Relaxed structures from a DFT study of Pt(MeCp)Me3 adsorbed on bare anatase TiO2(101)

They can include metastable forms and reference structures, such as a clean host or a free molecule. Learned potentials proposed many of the starting structures, and made any amorphous part.

A slab (C9H16O96PtTi48), relaxed in r2SCAN+rVV10 with the first 36 atoms held:
170
Lattice="11.3252 0 0 0 10.2475 0 0 0 34" pbc="T T F"
O 3.773 1.525 5
O 7.548 1.525 5
O 11.323 1.525 5
O 1.885 6.649 5
O 5.661 6.649 5
O 9.436 6.649 5
O 1.886 3.627 5.66
O 5.661 3.627 5.66
O 9.436 3.627 5.66
O 3.773 8.751 5.66
O 7.548 8.751 5.66
O 11.323 8.751 5.66
Ti 3.774 3.12 5.878
Ti 7.549 3.12 5.878
Ti 11.324 3.12 5.878
Ti 1.886 8.243 5.878
Ti 5.661 8.243 5.878
Ti 9.436 8.243 5.878
Ti 3.773 0.345 6.408
Ti 7.548 0.345 6.408
Ti 11.323 0.345 6.408
O 3.773 5.083 6.402
O 7.548 5.083 6.402
O 11.323 5.083 6.402
Ti 1.885 5.469 6.408
Ti 5.66 5.469 6.408
Ti 9.435 5.469 6.408
O 1.886 10.207 6.402
O 5.661 10.207 6.402
O 9.436 10.207 6.402
O 3.773 2.171 7.378
O 7.549 2.171 7.378
O 11.324 2.171 7.378
O 1.886 7.295 7.378
O 5.661 7.295 7.378
O 9.436 7.295 7.378
O 11.324 10.166 8.449
O 1.886 5.038 8.453
O 5.661 5.039 8.453
O 9.436 5.038 8.454
O 3.775 10.165 8.45
O 7.548 10.165 8.451
Ti -0.001 1.672 9.319
Ti 3.774 1.67 9.321
Ti 7.549 1.67 9.321
Ti 1.888 6.79 9.321
Ti 5.662 6.792 9.322
Ti 9.435 6.789 9.321
O 1.887 2.071 9.37
O 5.662 2.071 9.37
O 9.437 2.071 9.37
O 3.774 7.192 9.371
O 7.549 7.192 9.371
O 11.324 7.191 9.372
O -0.001 3.565 9.948
O 3.774 3.564 9.949
O 7.549 3.564 9.949
O 1.887 8.688 9.938
O 5.662 8.688 9.94
O 9.436 8.688 9.938
Ti 1.887 3.949 9.997
Ti 9.436 3.948 9.999
Ti 5.662 3.951 9.994
Ti 3.774 9.075 9.989
Ti 7.55 9.074 9.989
Ti 11.324 9.072 9.985
O 0 0.613 10.843
O 3.774 0.61 10.843
O 7.551 0.61 10.844
O 1.89 5.73 10.846
O 5.662 5.732 10.846
O 9.434 5.729 10.846
O 0 8.656 11.946
O 1.884 3.522 11.971
O 5.663 3.528 11.965
O 9.44 3.52 11.972
O 3.775 8.654 11.957
O 7.549 8.654 11.958
Ti 0 0.197 12.803
Ti 3.776 0.191 12.811
Ti 7.55 0.191 12.812
Ti 1.89 5.304 12.814
Ti 5.663 5.31 12.816
Ti 9.434 5.303 12.812
O 1.887 0.58 12.861
O 5.663 0.578 12.86
O 9.438 0.579 12.862
O 0 5.693 12.854
O 3.775 5.695 12.864
O 7.549 5.694 12.865
O 3.777 2.068 13.441
O 7.549 2.068 13.445
O 1.889 7.192 13.424
O 5.663 7.192 13.43
O 9.436 7.192 13.422
O 0.001 2.062 13.47
Ti 1.89 2.466 13.508
Ti 5.662 2.47 13.492
Ti 9.436 2.465 13.513
Ti -0.001 7.585 13.458
Ti 3.774 7.594 13.479
Ti 7.551 7.594 13.48
O 0.001 9.343 14.333
O 3.776 9.348 14.347
O 7.55 9.348 14.348
O 1.888 4.226 14.358
O 5.661 4.225 14.357
O 9.439 4.227 14.357
O 5.661 1.977 15.441
O 3.779 7.102 15.427
O 7.549 7.103 15.43
O 11.322 7.1 15.398
O 1.927 1.977 15.459
O 9.405 1.976 15.463
Ti 0 8.952 16.341
Ti 1.887 3.806 16.399
Ti 5.665 3.808 16.402
Ti 9.437 3.81 16.394
O 0.001 4.201 16.384
O 3.777 4.2 16.402
O 7.549 4.206 16.395
Ti 3.775 8.935 16.391
Ti 7.554 8.938 16.39
O 1.894 9.327 16.375
O 5.664 9.323 16.381
O 9.434 9.332 16.375
Ti 5.663 1.029 16.942
Ti 0 6.162 16.899
Ti 3.777 6.155 16.924
Ti 7.552 6.16 16.929
Ti 1.894 1.03 16.976
Ti 9.434 1.034 16.991
O 0.004 0.549 17.06
O 1.886 5.66 17.148
O 3.783 0.518 17.18
O 7.542 0.521 17.176
O 5.664 5.655 17.161
O 9.441 5.661 17.157
O 5.666 2.635 17.813
O 1.875 2.653 17.821
O 9.439 2.668 17.818
O 0.002 7.769 17.765
O 3.769 7.756 17.804
O 7.563 7.762 17.807
H 9.638 9.659 18.987
H 1.523 9.429 19.066
H 10.253 1.073 19.411
H 1.165 0.911 19.478
H 1.726 6.965 19.477
C 9.834 0.139 19.785
C 1.394 10.164 19.867
H 10.261 6.841 19.96
H 8.902 0.359 20.307
C 1.837 6.793 20.547
H 2.314 10.227 20.451
H 1.946 5.716 20.709
C 10.626 7.247 20.89
H 2.758 7.278 20.87
Pt 11.18 9.49 21.072
H 0.129 1.893 21.204
C 0.66 7.311 21.299
C 11.295 1.111 21.945
C 9.818 7.833 21.923
H 8.744 7.93 21.905
H 10.363 1.311 22.476
C 0.698 7.958 22.577
H 0.802 1.116 22.651
C 10.679 8.258 22.961
H 1.586 8.133 23.164
H 10.375 8.753 23.871

A slab (C9H16O96PtTi48), relaxed in r2SCAN+rVV10 with the first 36 atoms held:
170
Lattice="11.3252 0 0 0 10.2475 0 0 0 34" pbc="T T F"
O 3.773 1.525 5
O 7.548 1.525 5
O 11.323 1.525 5
O 1.885 6.649 5
O 5.661 6.649 5
O 9.436 6.649 5
O 1.886 3.627 5.66
O 5.661 3.627 5.66
O 9.436 3.627 5.66
O 3.773 8.751 5.66
O 7.548 8.751 5.66
O 11.323 8.751 5.66
Ti 3.774 3.12 5.878
Ti 7.549 3.12 5.878
Ti 11.324 3.12 5.878
Ti 1.886 8.243 5.878
Ti 5.661 8.243 5.878
Ti 9.436 8.243 5.878
Ti 3.773 0.345 6.408
Ti 7.548 0.345 6.408
Ti 11.323 0.345 6.408
O 3.773 5.083 6.402
O 7.548 5.083 6.402
O 11.323 5.083 6.402
Ti 1.885 5.469 6.408
Ti 5.66 5.469 6.408
Ti 9.435 5.469 6.408
O 1.886 10.207 6.402
O 5.661 10.207 6.402
O 9.436 10.207 6.402
O 3.773 2.171 7.378
O 7.549 2.171 7.378
O 11.324 2.171 7.378
O 1.886 7.295 7.378
O 5.661 7.295 7.378
O 9.436 7.295 7.378
O 7.548 10.165 8.449
O 1.886 5.036 8.456
O 5.66 5.039 8.451
O 9.437 5.039 8.451
O 3.774 10.165 8.451
O 11.324 10.165 8.45
Ti 0 1.671 9.32
Ti 3.773 1.67 9.32
Ti 7.549 1.67 9.32
Ti 1.887 6.783 9.321
Ti 5.661 6.792 9.322
Ti 9.436 6.792 9.321
O 1.886 2.069 9.372
O 5.661 2.07 9.37
O 9.437 2.07 9.37
O -0.001 7.19 9.371
O 3.773 7.19 9.371
O 7.549 7.192 9.369
O 0 3.564 9.948
O 3.773 3.564 9.949
O 7.549 3.564 9.947
O 1.886 8.687 9.937
O 5.661 8.688 9.94
O 9.437 8.688 9.939
Ti 1.887 3.947 10.007
Ti 5.661 3.952 9.992
Ti 9.437 3.951 9.992
Ti 0.001 9.071 9.986
Ti 3.772 9.072 9.988
Ti 7.549 9.074 9.987
O 0.003 0.61 10.844
O 3.771 0.609 10.845
O 7.549 0.608 10.842
O 1.887 5.727 10.848
O 5.663 5.732 10.844
O 9.434 5.732 10.844
O 0.001 8.651 11.95
O 1.886 3.517 11.982
O 5.657 3.528 11.962
O 9.443 3.527 11.962
O 3.772 8.651 11.954
O 7.548 8.651 11.956
Ti 0.002 0.193 12.802
Ti 3.773 0.191 12.806
Ti 7.55 0.188 12.808
Ti 1.888 5.293 12.819
Ti 5.662 5.31 12.816
Ti 9.435 5.309 12.814
O 1.887 0.574 12.873
O 5.661 0.576 12.858
O 9.439 0.577 12.857
O 0 5.691 12.857
O 3.773 5.692 12.86
O 7.549 5.694 12.862
O 7.549 2.07 13.424
O 1.887 7.189 13.428
O 5.662 7.191 13.43
O 9.436 7.19 13.428
O 0 2.061 13.46
O 3.774 2.062 13.456
Ti 1.888 2.462 13.537
Ti 5.662 2.469 13.484
Ti 9.436 2.467 13.486
Ti 0.002 7.583 13.466
Ti 3.771 7.586 13.473
Ti 7.549 7.593 13.48
O 3.779 9.34 14.341
O 7.551 9.346 14.345
O 11.32 9.339 14.336
O 1.887 4.226 14.368
O 5.658 4.226 14.356
O 9.438 4.225 14.354
O 5.688 1.981 15.426
O 9.408 1.979 15.429
O 0 7.093 15.414
O 3.774 7.092 15.422
O 7.548 7.095 15.43
O 1.895 1.979 15.487
Ti 0.004 8.941 16.344
Ti 1.885 3.791 16.416
Ti 5.656 3.806 16.401
Ti 9.439 3.809 16.395
O 3.773 4.195 16.407
O 7.548 4.196 16.401
O 11.324 4.198 16.398
Ti 3.773 8.937 16.362
Ti 7.552 8.92 16.392
O 1.889 9.327 16.37
O 5.669 9.312 16.376
O 9.434 9.315 16.377
Ti 5.673 1.022 16.915
Ti 9.431 1.024 16.924
Ti 7.548 6.148 16.931
Ti 0.004 6.162 16.924
Ti 3.768 6.16 16.93
Ti 1.887 1.02 17.031
O 3.794 0.524 17.114
O 11.313 0.533 17.088
O 7.55 0.511 17.171
O 5.659 5.65 17.161
O 1.885 5.658 17.161
O 9.439 5.651 17.156
O 5.656 2.618 17.805
O 9.442 2.629 17.803
O 1.875 2.654 17.848
O 0.009 7.773 17.783
O 3.762 7.77 17.795
O 7.554 7.75 17.808
H 1.712 9.192 18.959
H 10.411 9.498 19.448
C 1.769 10.108 19.533
H 10 0.991 19.589
H 3.979 0.225 19.72
C 10.543 0.154 20.044
C 2.976 0.5 20.002
C 0.661 0.507 20.183
C 2.611 1.544 20.873
C 1.184 1.544 20.997
H 3.414 7.709 21.046
H 10.082 10.231 21.018
H 3.29 2.231 21.355
H 0.597 2.24 21.577
H 0.213 7.87 21.741
Pt 2.016 9.749 21.843
C 3.341 8.189 22.024
H 4.317 8.579 22.315
C 0.571 8.485 22.57
H 3.012 7.459 22.764
H 11.073 9.089 22.96
H 0.939 7.838 23.364
C 2.443 10.104 23.819
H 3.389 0.397 23.873
H 1.644 0.464 24.246
H 2.529 9.175 24.381

A slab (C9H16O96PtTi48), relaxed in r2SCAN+rVV10 with the first 36 atoms held:
170
Lattice="11.3252 0 0 0 10.2475 0 0 0 34" pbc="T T F"
O 3.773 1.525 5
O 7.548 1.525 5
O 11.323 1.525 5
O 1.885 6.649 5
O 5.661 6.649 5
O 9.436 6.649 5
O 1.886 3.627 5.66
O 5.661 3.627 5.66
O 9.436 3.627 5.66
O 3.773 8.751 5.66
O 7.548 8.751 5.66
O 11.323 8.751 5.66
Ti 3.774 3.12 5.878
Ti 7.549 3.12 5.878
Ti 11.324 3.12 5.878
Ti 1.886 8.243 5.878
Ti 5.661 8.243 5.878
Ti 9.436 8.243 5.878
Ti 3.773 0.345 6.408
Ti 7.548 0.345 6.408
Ti 11.323 0.345 6.408
O 3.773 5.083 6.402
O 7.548 5.083 6.402
O 11.323 5.083 6.402
Ti 1.885 5.469 6.408
Ti 5.66 5.469 6.408
Ti 9.435 5.469 6.408
O 1.886 10.207 6.402
O 5.661 10.207 6.402
O 9.436 10.207 6.402
O 3.773 2.171 7.378
O 7.549 2.171 7.378
O 11.324 2.171 7.378
O 1.886 7.295 7.378
O 5.661 7.295 7.378
O 9.436 7.295 7.378
O 3.774 10.165 8.45
O 1.886 5.038 8.453
O 5.661 5.039 8.452
O 9.436 5.04 8.452
O 7.549 10.164 8.451
O 11.323 10.164 8.451
Ti 3.773 1.671 9.319
Ti 7.549 1.669 9.321
Ti 11.324 1.669 9.321
Ti 1.885 6.789 9.321
Ti 5.662 6.79 9.32
Ti 9.436 6.793 9.322
O 1.886 2.07 9.371
O 5.661 2.07 9.37
O 9.436 2.07 9.37
O 3.774 7.191 9.371
O 7.549 7.192 9.37
O 11.324 7.192 9.371
O 3.773 3.564 9.946
O 7.549 3.564 9.946
O 11.324 3.564 9.947
O 1.886 8.688 9.94
O 5.661 8.688 9.94
O 9.436 8.688 9.942
Ti 1.886 3.949 9.997
Ti 5.661 3.948 9.995
Ti 9.436 3.951 9.993
Ti -0.001 9.074 9.99
Ti 3.773 9.072 9.987
Ti 7.548 9.074 9.99
O 0 0.609 10.844
O 3.773 0.61 10.843
O 7.549 0.609 10.843
O 1.885 5.73 10.846
O 5.663 5.731 10.845
O 9.436 5.733 10.845
O 1.887 3.523 11.969
O 5.66 3.523 11.965
O 9.437 3.528 11.963
O 3.773 8.652 11.952
O 7.55 8.652 11.959
O 11.324 8.652 11.959
Ti -0.001 0.189 12.812
Ti 3.773 0.192 12.804
Ti 7.551 0.188 12.812
Ti 1.885 5.305 12.813
Ti 5.664 5.307 12.809
Ti 9.437 5.311 12.815
O 1.887 0.576 12.863
O 5.661 0.576 12.859
O 9.437 0.576 12.86
O -0.001 5.695 12.863
O 3.774 5.694 12.856
O 7.549 5.695 12.864
O -0.001 2.067 13.442
O 7.55 2.068 13.438
O 1.886 7.191 13.43
O 5.662 7.191 13.429
O 9.437 7.192 13.434
O 3.774 2.063 13.454
Ti 1.885 2.465 13.505
Ti 5.663 2.462 13.498
Ti 9.437 2.47 13.488
Ti 0 7.593 13.483
Ti 3.774 7.586 13.469
Ti 7.548 7.594 13.483
O 3.775 9.343 14.339
O 7.55 9.348 14.348
O 11.324 9.348 14.349
O 1.889 4.225 14.357
O 5.658 4.224 14.353
O 9.438 4.226 14.354
O 5.681 1.971 15.444
O 9.436 1.98 15.435
O -0.001 7.102 15.431
O 3.773 7.097 15.415
O 7.55 7.102 15.431
O 1.87 1.975 15.454
Ti 1.885 3.808 16.393
Ti 5.665 3.812 16.378
Ti 9.437 3.81 16.399
O 3.774 4.198 16.4
O 7.552 4.205 16.388
O 11.322 4.203 16.395
Ti 0.001 8.936 16.394
Ti 3.775 8.945 16.353
Ti 7.549 8.935 16.395
O 1.885 9.329 16.38
O 5.665 9.328 16.377
O 9.437 9.322 16.381
Ti 9.436 1.029 16.933
Ti 0 6.159 16.933
Ti 3.774 6.164 16.923
Ti 7.549 6.158 16.932
Ti 1.887 1.028 16.973
Ti 5.664 1.027 16.963
O 3.776 0.545 17.091
O 7.556 0.524 17.163
O 11.316 0.525 17.161
O 1.888 5.656 17.157
O 5.662 5.654 17.154
O 9.437 5.652 17.165
O 9.433 2.634 17.81
O 1.881 2.656 17.816
O 5.671 2.658 17.8
O 0.002 7.761 17.805
O 3.778 7.77 17.781
O 7.547 7.76 17.806
H 2.719 9.459 19.194
H 4.865 9.506 19.229
H 1.71 0.718 19.309
H 3.931 3.521 19.314
H 5.781 0.819 19.364
C 5.233 0.033 19.902
C 2.291 10.209 19.857
H 6.588 2.955 19.998
C 3.81 3.227 20.345
H 1.584 9.71 20.523
H 1.6 3.051 20.558
H 5.946 9.821 20.59
Pt 3.72 0.986 20.935
C 2.577 2.983 21.013
C 6.327 3.198 21.028
H 6.593 4.246 21.196
C 4.873 2.997 21.281
H 3.76 8.627 21.462
H 6.934 2.59 21.7
C 3.744 9.519 22.088
C 2.855 2.589 22.349
C 4.281 2.597 22.509
H 2.85 9.501 22.714
H 4.633 9.529 22.72
H 2.128 2.35 23.109
H 4.821 2.351 23.411

A slab (C9H16O96PtTi48), relaxed in r2SCAN+rVV10 with the first 36 atoms held:
170
Lattice="11.3252 0 0 0 10.2475 0 0 0 34" pbc="T T F"
O 3.773 1.525 5
O 7.548 1.525 5
O 11.323 1.525 5
O 1.885 6.649 5
O 5.661 6.649 5
O 9.436 6.649 5
O 1.886 3.627 5.66
O 5.661 3.627 5.66
O 9.436 3.627 5.66
O 3.773 8.751 5.66
O 7.548 8.751 5.66
O 11.323 8.751 5.66
Ti 3.774 3.12 5.878
Ti 7.549 3.12 5.878
Ti 11.324 3.12 5.878
Ti 1.886 8.243 5.878
Ti 5.661 8.243 5.878
Ti 9.436 8.243 5.878
Ti 3.773 0.345 6.408
Ti 7.548 0.345 6.408
Ti 11.323 0.345 6.408
O 3.773 5.083 6.402
O 7.548 5.083 6.402
O 11.323 5.083 6.402
Ti 1.885 5.469 6.408
Ti 5.66 5.469 6.408
Ti 9.435 5.469 6.408
O 1.886 10.207 6.402
O 5.661 10.207 6.402
O 9.436 10.207 6.402
O 3.773 2.171 7.378
O 7.549 2.171 7.378
O 11.324 2.171 7.378
O 1.886 7.295 7.378
O 5.661 7.295 7.378
O 9.436 7.295 7.378
O 7.549 10.165 8.449
O 1.885 5.036 8.461
O 5.659 5.04 8.45
O 9.438 5.04 8.45
O 3.773 10.166 8.452
O 11.323 10.165 8.453
Ti 0 1.669 9.32
Ti 3.772 1.67 9.318
Ti 7.549 1.672 9.319
Ti 1.885 6.781 9.32
Ti 5.661 6.794 9.319
Ti 9.437 6.795 9.32
O 1.886 2.071 9.373
O 5.66 2.071 9.369
O 9.437 2.071 9.369
O 0 7.191 9.373
O 3.772 7.191 9.373
O 7.549 7.194 9.369
O 3.772 3.564 9.949
O 7.548 3.565 9.947
O 1.886 8.688 9.937
O 5.66 8.689 9.94
O 9.437 8.689 9.941
O 0 3.564 9.95
Ti 1.885 3.945 10.017
Ti 5.66 3.95 9.991
Ti 9.437 3.951 9.99
Ti 0.002 9.072 9.994
Ti 3.77 9.07 9.991
Ti 7.549 9.075 9.987
O 0.005 0.612 10.846
O 3.766 0.613 10.845
O 7.548 0.611 10.839
O 5.663 5.734 10.841
O 9.435 5.734 10.842
O 1.885 5.728 10.853
O 1.886 3.516 11.996
O 5.65 3.53 11.959
O 9.446 3.532 11.959
O 0.005 8.656 11.959
O 3.767 8.656 11.954
O 7.549 8.659 11.955
Ti 0.001 0.197 12.807
Ti 3.769 0.201 12.801
Ti 7.548 0.197 12.806
Ti 1.885 5.298 12.814
Ti 5.663 5.319 12.806
Ti 9.436 5.32 12.809
O 1.886 0.584 12.882
O 5.658 0.586 12.852
O 9.438 0.585 12.854
O 0.001 5.7 12.862
O 3.772 5.699 12.859
O 7.549 5.702 12.859
O 7.549 2.079 13.416
O 1.886 7.192 13.447
O 5.663 7.198 13.419
O 9.435 7.199 13.422
O 0 2.067 13.473
O 3.771 2.065 13.479
Ti 5.661 2.473 13.485
Ti 9.436 2.475 13.482
Ti 0.002 7.591 13.485
Ti 3.77 7.587 13.476
Ti 7.549 7.602 13.48
Ti 1.885 2.462 13.566
O 5.662 4.235 14.345
O 9.438 4.235 14.347
O 3.776 9.352 14.335
O 7.546 9.36 14.343
O 11.32 9.353 14.342
O 1.886 4.237 14.373
O 5.708 1.994 15.428
O 9.397 1.995 15.426
O 3.804 7.117 15.422
O 7.551 7.116 15.428
O 11.293 7.116 15.431
O 1.876 2.016 15.539
Ti 3.774 8.97 16.333
Ti 1.891 3.83 16.383
Ti 5.663 3.832 16.374
Ti 9.44 3.828 16.381
O 3.778 4.22 16.374
O 7.551 4.219 16.383
O 11.323 4.216 16.384
Ti 7.546 8.943 16.393
Ti 11.32 8.964 16.358
O 5.666 9.342 16.376
O 9.427 9.338 16.374
O 1.883 9.378 16.369
Ti 9.422 1.049 16.924
Ti 5.67 1.052 16.933
Ti 3.778 6.189 16.945
Ti 7.551 6.168 16.928
Ti 11.322 6.184 16.95
O 3.791 0.568 17.076
O 11.298 0.553 17.12
Ti 1.886 1.022 17.1
O 1.888 5.701 17.06
O 7.548 0.532 17.186
O 5.667 5.67 17.151
O 9.433 5.667 17.157
O 5.647 2.666 17.797
O 9.452 2.654 17.8
O 0.02 7.806 17.792
O 3.753 7.814 17.779
O 7.545 7.772 17.805
O 1.902 2.719 17.919
H 3.889 4.449 18.789
H 11.244 4.417 18.796
H 2.031 9.391 18.825
H 4.654 9.588 19.331
C 1.987 0.041 19.435
H 0.85 5.855 19.443
H 2.934 5.872 19.43
H 5.121 1.052 19.593
C 0.462 4.851 19.64
C 3.342 4.879 19.634
H 11.125 0.319 19.722
C 4.535 0.209 19.98
C 0.809 0.573 20.01
C 3.101 0.584 20.138
Pt 1.917 3.477 20.067
H 11.108 4.904 20.492
H 4.027 4.954 20.479
H 4.975 10.208 20.949
C 1.16 1.473 21.025
C 2.608 1.483 21.102
H 0.476 1.857 21.767
H 3.195 1.863 21.926
C 1.93 4.271 21.935
H 1.823 5.354 21.884
H 2.875 4.032 22.424
H 1.106 3.857 22.516
